Relaxed structures: F-43m BP(110) on P-4m2 CdZnTe2(100) [zincblende (110)]

2 cells of BP(110) on 1 of CdZnTe2(100), with [001] along [010]; the film is strained by −0.3% and −2.1% in the plane and +0.7% along its normal. The learned potential PET-MAD placed the film on the substrate, for up to three pairs of terminations. DFT then relaxed up to 6 Å on each side of the interface, with the rest of the substrate held and the rest of the film rigid, and the same atoms of each slab alone.

The interface (28 B, 5 Cd, 28 P, 10 Te and 5 Zn atoms), relaxed in r2SCAN+rVV10:
76
Lattice="4.4305 0 0 0 6.3806 0 0 0 57.6" pbc="T T F"
Te 2.211 4.465 7.152
Cd 4.427 5.92 7.871
Te 4.428 1.747 9.517
Zn 2.213 3.23 9.457
Cd 0 0 11.721
Te 2.215 4.653 11.721
Te 0 1.727 13.936
Zn 2.215 3.19 13.936
Cd 0 0 16.151
Te 2.215 4.653 16.151
Te 0 1.727 18.366
Zn 2.215 3.19 18.366
Cd 0 0 20.582
Te 2.215 4.653 20.582
Te 4.42 1.707 22.823
Zn 2.206 3.157 22.761
Te 2.181 4.688 24.917
Cd 4.392 6.336 25.041
Te 0.029 1.792 27.131
Zn 2.175 3.233 27.051
P 2.614 0.085 29.22
P 2.707 3.314 29.331
B 3.758 1.661 29.374
B 3.607 4.939 29.69
P 0.508 1.676 30.914
B 1.629 0.09 30.966
B 1.592 3.286 30.966
P 0.529 4.897 30.995
P 2.723 0.103 32.571
B 3.839 1.691 32.554
P 2.72 3.282 32.565
B 3.822 4.883 32.6
B 1.622 0.1 34.184
P 0.507 1.692 34.174
B 1.623 3.283 34.183
P 0.514 4.881 34.19
P 2.725 0.096 35.793
B 3.836 1.691 35.793
P 2.725 3.287 35.793
B 3.836 4.882 35.793
B 1.621 0.096 37.404
P 0.51 1.691 37.404
B 1.621 3.287 37.404
P 0.51 4.882 37.404
P 2.725 0.096 39.015
B 3.836 1.691 39.016
P 2.725 3.287 39.015
B 3.836 4.882 39.016
B 1.621 0.096 40.627
P 0.51 1.691 40.627
B 1.621 3.287 40.627
P 0.51 4.882 40.627
P 2.725 0.096 42.238
B 3.836 1.691 42.238
P 2.725 3.287 42.238
B 3.836 4.882 42.238
B 1.621 0.096 43.85
P 0.51 1.691 43.849
B 1.621 3.287 43.85
P 0.51 4.882 43.849
P 2.725 0.096 45.46
B 3.836 1.691 45.461
P 2.725 3.287 45.46
B 3.836 4.882 45.461
B 1.62 0.097 47.06
P 0.505 1.692 47.078
B 1.62 3.287 47.06
P 0.505 4.882 47.078
P 2.742 0.097 48.681
B 3.837 1.692 48.71
P 2.742 3.288 48.681
B 3.837 4.882 48.71
B 1.372 0.097 49.98
B 1.372 3.288 49.98
P 0.438 1.691 50.462
P 0.438 4.882 50.462

The strained slab of F-43m BP(110) alone (28 B and 28 P atoms), relaxed in r2SCAN+rVV10:
56
Lattice="4.4305 0 0 0 6.3806 0 0 0 34.56" pbc="T T F"
P 2.609 0.101 6.629
P 2.61 3.291 6.63
B 3.549 1.695 7.122
B 3.549 4.886 7.122
B 1.594 0.1 8.399
P 0.499 1.695 8.415
B 1.594 3.291 8.4
P 0.498 4.886 8.415
P 2.699 0.101 10.017
B 3.809 1.696 10.041
P 2.698 3.292 10.018
B 3.809 4.886 10.042
B 1.6 0.101 11.637
P 0.488 1.695 11.642
B 1.599 3.291 11.638
P 0.489 4.886 11.643
P 2.702 0.101 13.249
B 3.813 1.696 13.25
P 2.702 3.291 13.249
B 3.813 4.886 13.25
B 1.598 0.101 14.861
P 0.487 1.696 14.86
B 1.598 3.291 14.861
P 0.487 4.886 14.86
P 2.702 0.101 16.472
B 3.813 1.696 16.472
P 2.702 3.291 16.472
B 3.813 4.886 16.472
B 1.598 0.101 18.084
P 0.487 1.696 18.083
B 1.598 3.291 18.084
P 0.487 4.886 18.083
P 2.702 0.101 19.694
B 3.813 1.696 19.695
P 2.702 3.291 19.694
B 3.813 4.886 19.695
B 1.598 0.101 21.306
P 0.487 1.696 21.306
B 1.598 3.291 21.306
P 0.487 4.886 21.306
P 2.702 0.101 22.917
B 3.813 1.696 22.917
P 2.702 3.291 22.917
B 3.813 4.886 22.917
B 1.597 0.101 24.516
P 0.482 1.696 24.535
B 1.597 3.292 24.516
P 0.482 4.887 24.535
P 2.719 0.102 26.137
P 2.719 3.292 26.137
B 3.814 1.696 26.166
B 3.814 4.886 26.166
B 1.349 0.102 27.436
B 1.349 3.292 27.436
P 0.415 1.696 27.918
P 0.415 4.886 27.918

The interface (28 B, 5 Cd, 28 P, 10 Te and 5 Zn atoms), relaxed in r2SCAN+rVV10:
76
Lattice="4.4305 0 0 0 6.3806 0 0 0 57.6" pbc="T T F"
Te 4.429 1.645 7.048
Zn 2.212 2.778 7.837
Cd 0.002 0.088 9.392
Te 2.215 4.718 9.562
Te 0 1.727 11.717
Zn 2.215 3.19 11.717
Cd 0 0 13.932
Te 2.215 4.653 13.932
Te 0 1.727 16.148
Zn 2.215 3.19 16.148
Cd 0 0 18.363
Te 2.215 4.653 18.363
Te 0 1.727 20.578
Zn 2.215 3.19 20.578
Te 2.206 4.637 22.805
Cd 4.423 6.341 22.754
Te 4.398 1.728 24.93
Zn 2.18 3.122 25.005
Cd 4.351 0.006 27.033
Te 2.216 4.657 27.132
P 0.441 2.93 29.322
B 1.568 4.516 29.468
P 0.527 6.168 29.471
B 1.437 1.408 29.816
P 2.762 4.525 31.012
P 2.792 1.368 31.111
B 3.89 2.943 31.074
B 3.846 6.133 31.094
B 1.648 1.351 32.712
P 0.55 2.952 32.682
B 1.665 4.538 32.662
P 0.546 6.128 32.684
P 2.772 1.348 34.303
B 3.88 2.948 34.296
P 2.765 4.539 34.285
B 3.88 6.13 34.299
B 1.664 1.349 35.906
P 0.552 2.944 35.905
B 1.664 4.539 35.906
P 0.552 6.134 35.905
P 2.768 1.349 37.517
B 3.879 2.944 37.517
P 2.768 4.539 37.517
B 3.879 6.134 37.517
B 1.664 1.349 39.128
P 0.552 2.944 39.128
B 1.664 4.539 39.128
P 0.552 6.134 39.128
P 2.768 1.349 40.739
B 3.879 2.944 40.74
P 2.768 4.539 40.739
B 3.879 6.134 40.74
B 1.664 1.349 42.351
P 0.552 2.944 42.35
B 1.664 4.539 42.351
P 0.552 6.134 42.35
P 2.768 1.349 43.962
B 3.879 2.944 43.962
P 2.768 4.539 43.962
B 3.879 6.134 43.962
B 1.664 1.349 45.574
P 0.552 2.944 45.573
B 1.664 4.539 45.574
P 0.552 6.134 45.573
P 2.764 1.349 47.191
B 3.879 2.945 47.173
P 2.764 4.54 47.191
B 3.879 6.135 47.173
B 1.665 1.349 48.823
P 0.57 2.945 48.794
B 1.665 4.54 48.823
P 0.57 6.135 48.794
B 3.63 2.945 50.092
B 3.63 6.135 50.092
P 2.696 1.349 50.574
P 2.696 4.539 50.574
